Relaxed structures from a DFT study of a regular Si-Si bond near the interface of SiO2 on Si0.75Ge0.25(001) strained to Si

They can include metastable forms and reference structures, such as a clean host or a free molecule. Learned potentials proposed many of the starting structures, and made any amorphous part.

A reaction's end (Ge20H8O70Si113), relaxed in r2SCAN:
211
Lattice="10.8886 0 0 0 10.8886 0 0.5327 0.1803 30.2467" pbc="T T T"
O 2.829 8.199 0.148
O 8.34 2.712 0.239
Si 4.412 4.117 0.627
Si 1.671 7.104 0.589
Si 3.95 9.321 0.623
Si 1.295 1.277 0.699
Si 7.262 1.567 0.749
Si 9.157 9.103 0.741
Si 9.455 3.78 0.83
Si 7.466 7.379 0.753
Si 2.825 5.419 1.84
Si 5.595 8.206 1.935
Si 2.842 0.044 1.962
Si 5.696 2.773 2.041
Si 8.335 5.527 1.96
Si 0.111 8.206 1.96
Si 8.305 10.853 2.084
Si 0.061 2.607 2.168
Si 4.23 1.409 3.316
Si 1.513 4.073 3.308
Si 4.217 6.781 3.252
Si 1.486 9.559 3.335
Si 7.012 4.154 3.388
Si 9.714 6.809 3.368
Si 6.867 9.556 3.398
Si 9.625 1.281 3.51
Si 2.886 8.18 4.648
Si 2.891 2.767 4.701
Ge 5.548 5.452 4.735
Si 8.312 8.193 4.701
Ge 5.526 0.028 4.778
Si 8.325 2.762 4.772
Ge 0.154 5.415 4.751
Ge 0.14 10.827 4.831
Ge 1.534 1.404 6.141
Si 4.204 4.086 6.147
Ge 1.55 6.839 6.119
Ge 6.958 6.847 6.136
Si 4.173 9.51 6.133
Ge 6.944 1.417 6.168
Si 9.676 4.067 6.171
Si 9.626 9.484 6.18
Si 5.561 2.766 7.541
Si 8.317 5.438 7.513
Si 2.884 5.456 7.532
Si 5.559 8.2 7.522
Si 11.019 8.16 7.521
Si 2.866 10.888 7.521
Si 8.311 10.895 7.534
Si 0.142 2.736 7.55
Si 4.197 1.401 8.872
Si 9.653 1.381 8.909
Si 1.529 4.081 8.888
Si 6.961 4.093 8.892
Si 4.22 6.834 8.905
Si 9.662 6.803 8.874
Si 1.504 9.52 8.867
Si 6.936 9.546 8.882
Si 8.306 8.171 10.217
Si 2.9 2.768 10.28
Si 8.307 2.755 10.285
Ge 5.582 5.438 10.291
Ge 11.018 5.419 10.261
Si 2.869 8.211 10.267
Ge 5.546 10.923 10.252
Ge 11.027 10.869 10.268
Si 9.631 9.49 11.615
Ge 1.554 1.375 11.667
Ge 6.89 1.434 11.7
Si 4.232 4.09 11.728
Si 9.66 4.085 11.69
Ge 1.531 6.802 11.667
Ge 6.972 6.844 11.693
Si 4.199 9.575 11.666
Si 8.241 10.82 12.939
Si 11.059 2.742 13.019
Si 10.955 8.122 12.994
Si 5.575 8.255 13.011
Si 8.33 5.446 13.088
Si 2.931 5.484 13.1
Si 2.927 10.941 13.114
Si 5.526 2.767 13.196
Si 9.536 1.369 14.199
Si 1.524 9.412 14.26
Si 1.581 4.053 14.394
Si 4.254 6.974 14.439
Si 6.895 9.588 14.408
Si 6.966 4.153 14.5
Si 9.672 6.801 14.48
Si 4.248 1.357 14.643
Si 11.055 10.923 15.301
Si 8.332 2.666 15.726
Si 8.221 8.182 15.744
Ge 11.08 5.381 15.78
Ge 5.735 5.744 15.846
Si 2.821 8.267 15.831
Si 3.027 2.953 15.95
Ge 5.503 10.701 16.004
O 1.06 0.974 16.251
H 10.504 10.075 16.549
Si 10.038 3.638 16.979
Si 7.195 1.133 17.084
Si 4.161 4.614 17.085
Si 1.748 6.575 17.082
Si 9.16 9.602 17.251
H 3.343 0.226 17.531
Si 0.775 2.047 17.452
O 2.278 2.669 17.453
Ge 6.859 7.21 17.489
O 2.979 5.63 17.626
Si 3.478 9.645 17.641
O 8.366 10.947 17.634
H 9.61 4.034 18.331
O 6.718 2.011 18.388
O 4.938 3.997 18.374
O 0.966 7.111 18.421
O 9.817 8.891 18.54
Si 5.305 8.641 18.638
O 11.161 1.199 18.734
O 2.319 9.475 18.844
Si 6.253 3.393 19.086
O 7.473 4.471 19.114
O 9.508 6.352 19.248
Si 10.547 7.593 19.224
H 2.233 8.599 19.232
Si 7.91 6.019 19.383
O 6.014 9.865 19.508
O 4.84 7.538 19.804
Si 10.895 1.235 20.33
O 5.821 3.094 20.599
O 9.304 1.184 20.707
O 11.035 8.106 20.678
O 0.651 2.613 20.848
O 4.623 0.786 21.015
O 7.645 6.323 20.966
Si 5.643 10.425 20.989
O 0.659 10.785 20.975
O 3.232 2.974 21.232
Si 4.577 7.685 21.399
Si 4.687 2.34 21.46
O 1.575 4.982 21.597
Si 10.907 9.439 21.605
O 7.016 10.945 21.646
O 3.035 7.273 21.693
Si 8.588 0.264 21.849
Si 1.75 3.358 21.761
O 4.931 9.216 21.812
O 9.319 9.704 21.834
O 5.489 6.696 22.288
Si 6.982 6.109 22.433
Si 2.32 6.08 22.525
O 6.966 4.545 22.869
O 5.179 2.526 22.994
O 0.757 9.177 23.008
O 8.79 0.961 23.288
O 1.463 2.846 23.264
O 3.451 5.244 23.328
O 1.331 6.704 23.634
O 7.724 6.952 23.6
Si 6.184 3.487 23.827
H 1.921 3.247 24.01
Si 0.661 8.069 24.175
O 10.022 7.748 24.506
Si 8.1 1.202 24.723
O 7.196 2.544 24.659
O 5.321 4.354 24.89
Si 3.905 5.121 24.865
Si 8.586 7.211 24.943
O 7.202 10.787 25.128
O 2.73 4.213 25.528
O 4.037 6.576 25.543
O 1.377 8.619 25.496
O 9.308 1.443 25.769
O 8.731 5.804 25.75
O 7.949 8.351 25.911
O 5.435 8.832 25.932
Si 6.883 9.553 26.139
H 2.833 10.607 26.078
O 0.753 2.695 26.388
Si 4.54 7.664 26.635
Si 2.149 9.444 26.652
Si 2.03 3.577 26.837
Si 10.154 2.241 26.882
O 9.359 3.616 27.236
Si 8.973 5.194 27.231
O 3.251 8.407 27.279
O 3.119 2.632 27.564
O 5.295 4.163 27.646
O 6.924 10.192 27.635
O 5.402 6.842 27.745
O 1.631 4.798 27.807
O 1.091 9.964 27.765
O 10.184 6.043 27.928
O 5.372 1.458 27.964
O 10.357 1.199 28.113
O 7.606 5.374 28.065
Si 4.57 2.832 28.242
Si 6.021 5.458 28.323
Si 6.16 0.245 28.708
Si 0.587 5.548 28.782
Si 11.032 10.772 28.795
O 9.924 9.751 29.408
O 1.39 6.752 29.502
O 5.113 10.208 29.53
H 7.715 7.331 29.564
O 7.233 0.949 29.685
O 4.42 3.13 29.831
O 10.931 4.471 29.849
O 5.76 5.382 29.929
H 2.345 2.406 29.958
O 0.979 0.336 30.099

A reaction's end (Ge20H8O70Si113), relaxed in r2SCAN:
211
Lattice="10.8886 0 0 0 10.8886 0 0.5327 0.1803 30.2467" pbc="T T T"
O 2.833 8.209 0.143
O 8.343 2.721 0.24
Si 4.417 4.128 0.623
Si 1.675 7.115 0.589
Si 3.955 9.329 0.621
Si 1.298 1.284 0.698
Si 7.265 1.574 0.747
Si 9.161 9.109 0.745
Si 9.455 3.789 0.836
Si 7.47 7.386 0.756
Si 2.831 5.428 1.837
Si 5.599 8.216 1.935
Si 2.847 0.052 1.96
Si 5.7 2.782 2.038
Si 8.338 5.535 1.966
Si 0.117 8.215 1.964
Si 8.309 10.862 2.083
Si 0.067 2.617 2.167
Si 4.235 1.418 3.314
Si 1.52 4.083 3.307
Si 4.222 6.789 3.251
Si 1.493 9.568 3.336
Si 7.016 4.161 3.389
Si 9.721 6.818 3.371
Si 6.872 9.564 3.398
Si 9.631 1.291 3.509
Si 2.894 8.188 4.648
Si 2.898 2.776 4.699
Ge 5.554 5.462 4.734
Si 8.318 8.202 4.702
Ge 5.532 0.039 4.777
Si 8.332 2.771 4.772
Ge 0.164 5.424 4.752
Ge 0.146 10.839 4.829
Ge 1.541 1.413 6.139
Si 4.212 4.095 6.146
Ge 1.56 6.848 6.122
Ge 6.966 6.854 6.136
Si 4.181 9.518 6.132
Ge 6.953 1.424 6.168
Si 9.685 4.077 6.172
Si 9.635 9.495 6.177
Si 0.154 2.748 7.549
Si 5.57 2.775 7.54
Si 8.328 5.449 7.515
Si 2.897 5.465 7.534
Si 0.139 8.174 7.518
Si 5.571 8.211 7.522
Si 2.87 10.894 7.519
Si 8.322 10.903 7.534
Si 4.2 1.407 8.864
Si 9.666 1.39 8.905
Si 1.539 4.092 8.89
Si 6.971 4.101 8.889
Si 4.232 6.848 8.906
Si 9.671 6.823 8.871
Si 1.51 9.528 8.872
Si 6.951 9.553 8.885
Si 8.319 8.183 10.231
Ge 5.547 10.926 10.241
Si 2.912 2.773 10.276
Si 8.322 2.762 10.281
Ge 11.034 5.448 10.252
Ge 5.606 5.457 10.286
Si 2.875 8.217 10.272
Ge 11.034 10.88 10.274
Si 9.652 9.497 11.637
Ge 1.571 1.377 11.672
Ge 6.899 1.428 11.682
Si 4.239 4.117 11.705
Si 9.682 4.106 11.667
Ge 1.551 6.801 11.683
Ge 6.99 6.854 11.71
Si 4.229 9.563 11.664
Si 11.077 2.778 12.997
Si 10.991 8.137 13.02
Si 5.517 8.183 13.038
Si 8.241 10.829 12.952
Si 5.565 2.815 13.149
Si 8.362 5.449 13.092
Si 2.989 5.518 13.11
Si 2.941 10.916 13.106
Si 9.507 1.455 14.165
Si 1.531 9.443 14.308
Si 1.61 4.081 14.368
Si 6.912 9.503 14.382
Si 6.962 4.196 14.509
Si 9.7 6.809 14.49
Si 4.074 7.117 14.53
Si 4.229 1.441 14.551
Si 11.009 0.11 15.215
Si 8.365 2.741 15.748
Ge 0.283 5.442 15.777
Ge 5.68 5.808 15.765
Si 8.221 8.127 15.794
Ge 5.682 10.939 15.828
Si 3.033 2.977 15.938
O 1.008 1.006 16.226
Si 2.353 8.652 16.361
H 10.346 10.134 16.388
Si 10.088 3.721 16.977
Si 7.323 1.173 17.141
Si 4.217 4.611 17.055
Si 1.798 6.562 17.228
Si 4.158 9.798 17.209
Si 9.189 9.545 17.282
Si 0.771 2.083 17.431
O 2.302 2.636 17.437
Ge 6.903 7.076 17.517
O 1.314 9.365 17.536
O 3.053 5.608 17.658
O 8.388 10.898 17.674
H 1.483 10.277 17.788
H 3.568 10.899 18.041
O 5.034 3.961 18.305
H 9.658 4.102 18.331
O 6.768 1.95 18.463
O 0.975 6.896 18.596
O 9.78 8.789 18.576
O 11.192 1.198 18.717
Si 5.427 8.556 18.669
Si 6.281 3.353 19.115
O 7.533 4.382 19.206
Si 10.567 7.527 19.292
Si 7.935 5.946 19.432
O 9.517 6.293 19.356
O 6.1 9.776 19.568
O 4.751 7.542 19.783
Si 10.889 1.211 20.314
O 5.763 3.084 20.602
O 9.299 1.145 20.689
O 11.018 8.084 20.739
O 0.624 2.583 20.864
O 0.671 10.744 20.917
O 4.643 0.742 20.995
O 7.595 6.311 20.986
Si 5.665 10.38 21.015
O 3.194 2.897 21.26
Si 4.52 7.666 21.39
Si 4.663 2.292 21.47
O 1.557 4.948 21.599
Si 10.919 9.43 21.63
O 2.985 7.264 21.7
O 7.018 10.917 21.697
Si 1.722 3.328 21.781
O 4.908 9.186 21.82
Si 8.592 0.263 21.871
O 9.342 9.718 21.893
O 5.429 6.66 22.261
Si 6.923 6.086 22.442
Si 2.28 6.063 22.524
O 6.921 4.519 22.868
O 5.165 2.476 23.001
O 0.787 9.194 23.031
O 8.79 1.009 23.285
O 1.419 2.832 23.286
O 3.415 5.233 23.328
O 1.286 6.686 23.629
O 7.634 6.932 23.627
Si 6.151 3.46 23.833
H 1.866 3.244 24.033
Si 0.624 8.056 24.169
O 9.961 7.759 24.411
Si 8.097 1.211 24.727
O 7.172 2.538 24.679
O 5.281 4.328 24.887
Si 3.879 5.119 24.862
Si 8.555 7.207 24.927
O 7.216 10.779 25.115
O 2.7 4.227 25.534
O 4.037 6.58 25.525
O 1.289 8.556 25.536
O 8.75 5.81 25.739
O 9.302 1.453 25.775
O 7.945 8.346 25.915
O 5.433 8.839 25.927
H 2.767 10.565 25.99
Si 6.884 9.554 26.135
O 0.746 2.7 26.404
Si 4.532 7.67 26.621
Si 2.109 9.422 26.631
Si 2.023 3.582 26.85
Si 10.145 2.249 26.893
O 9.351 3.625 27.241
Si 8.975 5.207 27.225
O 3.235 8.41 27.253
O 3.123 2.639 27.56
O 5.299 4.17 27.641
O 6.926 10.202 27.627
O 5.386 6.849 27.737
O 1.634 4.801 27.826
O 1.091 9.98 27.763
O 10.187 6.051 27.924
O 5.376 1.466 27.961
O 7.602 5.4 28.047
O 10.345 1.204 28.121
Si 4.574 2.841 28.239
Si 6.018 5.47 28.315
Si 6.164 0.253 28.705
Si 0.586 5.56 28.787
Si 11.029 10.778 28.799
O 9.927 9.752 29.409
O 1.388 6.768 29.502
O 5.119 10.214 29.526
H 7.723 7.335 29.567
O 7.238 0.956 29.681
O 4.423 3.14 29.827
O 10.926 4.488 29.854
O 5.764 5.392 29.921
H 2.349 2.408 29.951
O 0.977 0.343 30.101

A reaction's end (Ge20H8O70Si113), relaxed in r2SCAN:
211
Lattice="10.8886 0 0 0 10.8886 0 0.5327 0.1803 30.2467" pbc="T T T"
O 2.821 8.196 0.148
O 8.334 2.708 0.243
Si 4.408 4.113 0.639
Si 1.663 7.101 0.592
Si 3.942 9.318 0.625
Si 1.288 1.279 0.709
Si 9.149 9.101 0.745
Si 7.256 1.564 0.757
Si 9.45 3.776 0.833
Si 7.459 7.376 0.755
Si 2.817 5.414 1.843
Si 5.587 8.203 1.936
Si 2.834 0.039 1.966
Si 8.329 5.523 1.962
Si 0.103 8.203 1.963
Si 5.691 2.769 2.051
Si 8.297 10.849 2.089
Si 0.053 2.607 2.175
Si 4.222 1.404 3.32
Si 1.507 4.071 3.315
Si 4.21 6.776 3.253
Si 1.477 9.554 3.338
Si 7.008 4.151 3.393
Si 9.707 6.806 3.371
Si 6.858 9.551 3.401
Si 9.619 1.277 3.515
Si 2.878 8.173 4.647
Si 2.883 2.761 4.705
Ge 5.541 5.448 4.738
Si 8.304 8.188 4.703
Si 8.319 2.757 4.775
Ge 0.147 5.412 4.755
Ge 0.131 10.821 4.836
Ge 5.516 10.912 4.782
Ge 1.526 1.397 6.144
Ge 1.543 6.836 6.123
Ge 6.951 6.842 6.139
Si 4.162 9.502 6.133
Ge 6.937 1.411 6.169
Si 4.198 4.08 6.15
Si 9.669 4.061 6.173
Si 9.616 9.478 6.184
Si 5.555 2.759 7.543
Si 2.876 5.449 7.534
Si 8.31 5.432 7.514
Si 5.551 8.196 7.521
Si 11.011 8.155 7.525
Si 2.853 10.875 7.523
Si 8.3 10.888 7.539
Si 0.134 2.728 7.552
Si 4.191 1.383 8.864
Si 9.645 1.373 8.91
Si 1.52 4.073 8.889
Si 6.956 4.086 8.892
Si 4.212 6.833 8.903
Si 9.658 6.793 8.875
Si 1.487 9.517 8.878
Si 6.923 9.538 8.888
Si 8.302 8.165 10.212
Si 2.889 2.743 10.264
Si 8.306 2.749 10.286
Ge 5.58 5.441 10.283
Ge 11.01 5.408 10.267
Si 2.856 8.203 10.269
Ge 5.53 10.913 10.264
Ge 11.007 10.864 10.285
Si 9.61 9.476 11.631
Ge 1.541 1.377 11.674
Ge 6.895 1.421 11.696
Si 4.224 4.072 11.687
Si 9.661 4.068 11.699
Ge 1.52 6.797 11.67
Ge 6.981 6.834 11.688
Si 4.17 9.57 11.678
Si 11.047 2.725 13.043
Si 10.945 8.113 13.004
Si 5.559 8.235 12.99
Si 8.239 10.828 12.965
Si 2.918 5.436 13.064
Si 8.339 5.437 13.091
Si 2.866 10.912 13.13
Si 5.54 2.789 13.157
Si 9.611 1.295 14.237
Si 1.428 9.44 14.315
Si 1.562 4.062 14.408
Si 4.271 6.888 14.372
Si 6.902 9.527 14.399
Si 6.977 4.145 14.5
Si 9.653 6.806 14.492
Si 4.194 1.423 14.559
Si 10.896 10.76 15.577
Si 8.379 2.659 15.687
Si 2.818 8.172 15.702
Ge 11.096 5.422 15.814
Si 8.268 8.215 15.795
Si 3.028 2.976 15.95
Ge 5.77 5.747 15.85
Ge 5.611 10.908 15.866
O 1.05 0.906 16.306
Si 10.067 3.636 16.977
Si 7.3 1.169 17.13
Si 4.203 4.612 17.09
Si 1.815 6.592 17.122
Si 3.983 9.642 17.071
Si 9.408 9.763 17.073
Si 0.798 2.026 17.447
O 2.309 2.636 17.448
Ge 6.922 7.208 17.505
H 3.068 10.671 17.614
O 8.373 10.918 17.642
O 3.024 5.62 17.655
H 9.619 4.006 18.331
O 6.791 2.023 18.426
O 4.997 3.988 18.368
O 9.985 8.975 18.398
O 1.101 7.223 18.455
Si 5.322 8.601 18.639
O 11.2 1.234 18.779
Si 6.302 3.404 19.112
O 7.522 4.481 19.168
O 9.576 6.428 19.193
Si 10.607 7.683 19.154
Si 7.987 6.038 19.382
O 5.924 9.889 19.482
O 4.849 7.511 19.786
O 2.894 9.451 19.913
H 2.312 8.684 19.965
H 2.37 10.191 20.244
Si 10.88 1.297 20.357
O 5.827 3.069 20.605
O 11.034 8.186 20.642
O 9.294 1.241 20.715
O 0.642 2.657 20.897
O 7.75 6.338 20.977
Si 5.611 10.425 20.983
O 0.646 10.829 20.998
O 4.572 0.774 21.073
O 3.236 2.989 21.242
Si 4.609 7.678 21.387
Si 4.686 2.341 21.48
O 1.587 5.008 21.627
Si 10.86 9.473 21.612
O 6.991 11.011 21.575
O 3.073 7.276 21.723
Si 8.551 0.31 21.83
Si 1.766 3.388 21.794
O 9.277 9.745 21.807
O 5.051 9.173 21.853
O 5.521 6.638 22.222
Si 7.027 6.102 22.414
Si 2.343 6.098 22.555
O 7.013 4.537 22.864
O 5.185 2.55 23.008
O 0.707 9.196 23.01
O 8.753 0.975 23.28
O 1.493 2.864 23.295
O 3.46 5.247 23.356
O 1.351 6.74 23.649
O 7.724 6.959 23.601
Si 6.207 3.506 23.832
H 1.965 3.252 24.039
Si 0.654 8.09 24.187
O 10.025 7.741 24.529
Si 8.092 1.207 24.731
O 7.196 2.553 24.681
O 5.356 4.388 24.893
Si 3.924 5.123 24.889
Si 8.58 7.211 24.95
O 7.196 10.792 25.136
O 2.762 4.195 25.548
O 1.378 8.669 25.489
O 4.032 6.58 25.565
O 9.318 1.438 25.759
O 8.716 5.803 25.755
O 7.943 8.355 25.913
O 5.429 8.837 25.948
Si 6.878 9.556 26.148
H 2.849 10.629 26.114
O 0.754 2.697 26.389
Si 4.535 7.67 26.653
Si 2.152 9.463 26.666
Si 2.032 3.572 26.848
Si 10.153 2.24 26.878
O 9.352 3.611 27.228
Si 8.962 5.189 27.233
O 3.24 8.411 27.288
O 3.106 2.622 27.589
O 6.924 10.195 27.643
O 5.273 4.167 27.653
O 1.625 4.801 27.805
O 5.397 6.847 27.762
O 1.087 9.97 27.776
O 10.174 6.037 27.93
O 5.37 1.459 27.966
O 10.349 1.2 28.111
O 7.594 5.363 28.067
Si 4.563 2.829 28.254
Si 6.011 5.456 28.332
Si 6.154 0.245 28.715
Si 0.578 5.544 28.784
Si 11.022 10.777 28.803
O 9.915 9.754 29.411
O 1.379 6.748 29.505
O 5.104 10.206 29.53
H 7.71 7.326 29.565
O 7.223 0.947 29.695
O 4.423 3.121 29.843
O 10.925 4.463 29.847
O 5.755 5.377 29.938
H 2.342 2.409 29.97
O 0.965 0.345 30.107

A reaction's end (Ge20H8O70Si113), relaxed in r2SCAN:
211
Lattice="10.8886 0 0 0 10.8886 0 0.5327 0.1803 30.2467" pbc="T T T"
O 2.821 8.195 0.148
O 8.334 2.707 0.243
Si 4.408 4.112 0.638
Si 1.663 7.1 0.592
Si 3.942 9.317 0.625
Si 1.288 1.278 0.708
Si 9.149 9.101 0.745
Si 7.256 1.564 0.757
Si 9.45 3.776 0.833
Si 7.459 7.376 0.755
Si 2.817 5.414 1.843
Si 5.587 8.202 1.936
Si 2.834 0.039 1.966
Si 8.329 5.523 1.961
Si 0.103 8.202 1.962
Si 5.691 2.768 2.051
Si 8.297 10.849 2.09
Si 0.053 2.606 2.175
Si 4.222 1.403 3.32
Si 1.507 4.071 3.314
Si 4.21 6.775 3.253
Si 1.477 9.554 3.338
Si 7.008 4.151 3.393
Si 9.707 6.805 3.37
Si 6.858 9.55 3.402
Si 9.619 1.276 3.515
Si 2.878 8.173 4.647
Si 2.883 2.761 4.705
Ge 5.541 5.448 4.738
Si 8.304 8.188 4.703
Si 8.319 2.756 4.775
Ge 0.147 5.411 4.755
Ge 0.132 10.821 4.835
Ge 5.516 10.911 4.782
Ge 1.526 1.397 6.144
Ge 1.543 6.835 6.123
Ge 6.951 6.841 6.139
Si 4.162 9.501 6.133
Ge 6.937 1.411 6.169
Si 4.198 4.08 6.15
Si 9.669 4.06 6.173
Si 9.616 9.478 6.184
Si 5.555 2.758 7.543
Si 2.876 5.449 7.534
Si 8.31 5.431 7.514
Si 5.551 8.196 7.521
Si 11.011 8.155 7.525
Si 2.853 10.875 7.523
Si 8.3 10.888 7.539
Si 0.134 2.728 7.552
Si 4.192 1.382 8.864
Si 9.645 1.372 8.91
Si 1.52 4.073 8.889
Si 6.956 4.085 8.892
Si 4.212 6.833 8.903
Si 9.658 6.793 8.875
Si 1.487 9.516 8.878
Si 6.923 9.538 8.888
Si 8.303 8.165 10.212
Si 2.89 2.742 10.264
Si 8.306 2.749 10.286
Ge 5.58 5.441 10.283
Ge 11.01 5.407 10.267
Si 2.857 8.203 10.269
Ge 5.53 10.912 10.264
Ge 11.008 10.864 10.285
Si 9.61 9.476 11.631
Ge 1.541 1.377 11.674
Ge 6.895 1.421 11.696
Si 4.224 4.072 11.687
Si 9.661 4.068 11.699
Ge 1.52 6.797 11.67
Ge 6.981 6.834 11.688
Si 4.17 9.57 11.678
Si 11.047 2.725 13.043
Si 10.946 8.113 13.004
Si 5.559 8.235 12.99
Si 8.239 10.827 12.965
Si 2.918 5.436 13.064
Si 8.339 5.436 13.091
Si 2.866 10.911 13.13
Si 5.54 2.789 13.157
Si 9.611 1.295 14.237
Si 1.429 9.44 14.315
Si 1.563 4.061 14.408
Si 4.271 6.888 14.373
Si 6.902 9.526 14.399
Si 6.977 4.145 14.5
Si 9.653 6.806 14.492
Si 4.194 1.422 14.559
Si 10.896 10.76 15.577
Si 8.379 2.659 15.688
Si 2.818 8.172 15.702
Ge 11.096 5.422 15.814
Si 8.268 8.215 15.795
Si 3.028 2.976 15.95
Ge 5.77 5.747 15.85
Ge 5.611 10.908 15.866
O 1.05 0.906 16.306
Si 10.068 3.636 16.977
Si 7.3 1.169 17.13
Si 4.203 4.611 17.09
Si 1.815 6.591 17.122
Si 3.983 9.642 17.071
Si 9.408 9.763 17.073
Si 0.798 2.026 17.447
O 2.309 2.635 17.448
Ge 6.922 7.208 17.505
H 3.068 10.671 17.616
O 8.373 10.918 17.642
O 3.024 5.62 17.655
H 9.62 4.007 18.331
O 6.791 2.023 18.426
O 4.997 3.988 18.368
O 9.985 8.974 18.397
O 1.101 7.221 18.455
Si 5.323 8.601 18.639
O 11.2 1.234 18.779
Si 6.302 3.404 19.112
O 7.522 4.481 19.168
O 9.576 6.428 19.194
Si 10.608 7.683 19.154
Si 7.987 6.038 19.383
O 5.924 9.89 19.482
O 4.852 7.512 19.787
O 2.892 9.453 19.912
H 2.311 8.687 19.982
H 2.375 10.195 20.247
Si 10.879 1.299 20.356
O 5.827 3.069 20.605
O 11.035 8.188 20.642
O 9.293 1.244 20.714
O 0.642 2.659 20.896
O 7.75 6.337 20.977
Si 5.611 10.426 20.983
O 0.645 10.831 21
O 4.57 0.774 21.073
O 3.236 2.991 21.243
Si 4.612 7.679 21.389
Si 4.685 2.342 21.48
O 1.588 5.01 21.625
Si 10.858 9.475 21.612
O 6.99 11.014 21.573
O 3.074 7.279 21.724
Si 8.55 0.312 21.829
Si 1.765 3.391 21.793
O 9.275 9.746 21.805
O 5.052 9.174 21.853
O 5.522 6.639 22.225
Si 7.028 6.102 22.415
Si 2.344 6.1 22.554
O 7.014 4.537 22.865
O 5.185 2.551 23.008
O 0.703 9.198 23.01
O 8.753 0.975 23.28
O 1.49 2.868 23.294
O 3.46 5.248 23.355
O 1.351 6.742 23.647
O 7.728 6.959 23.601
Si 6.206 3.506 23.832
H 1.963 3.255 24.039
Si 0.655 8.092 24.187
O 10.027 7.741 24.533
Si 8.092 1.207 24.73
O 7.196 2.553 24.681
O 5.356 4.388 24.893
Si 3.924 5.123 24.888
Si 8.581 7.211 24.951
O 7.196 10.791 25.136
O 2.762 4.195 25.547
O 1.382 8.672 25.487
O 4.032 6.579 25.565
O 9.317 1.438 25.758
O 8.715 5.803 25.755
O 7.942 8.355 25.913
O 5.428 8.837 25.947
Si 6.878 9.556 26.148
H 2.851 10.631 26.119
O 0.754 2.696 26.388
Si 4.535 7.67 26.654
Si 2.153 9.464 26.667
Si 2.032 3.571 26.848
Si 10.153 2.24 26.878
O 9.352 3.611 27.228
Si 8.963 5.188 27.233
O 3.241 8.411 27.289
O 3.106 2.622 27.589
O 6.924 10.195 27.643
O 5.273 4.166 27.653
O 1.625 4.8 27.804
O 5.398 6.846 27.762
O 1.085 9.968 27.776
O 10.174 6.036 27.93
O 5.37 1.459 27.966
O 10.35 1.2 28.111
O 7.594 5.362 28.067
Si 4.563 2.829 28.254
Si 6.011 5.456 28.332
Si 6.154 0.244 28.714
Si 0.579 5.543 28.784
Si 11.022 10.776 28.803
O 9.914 9.754 29.412
O 1.38 6.748 29.504
O 5.103 10.205 29.53
H 7.71 7.326 29.565
O 7.223 0.946 29.695
O 4.423 3.121 29.843
O 10.925 4.462 29.847
O 5.755 5.377 29.938
H 2.342 2.408 29.97
O 0.965 0.344 30.106
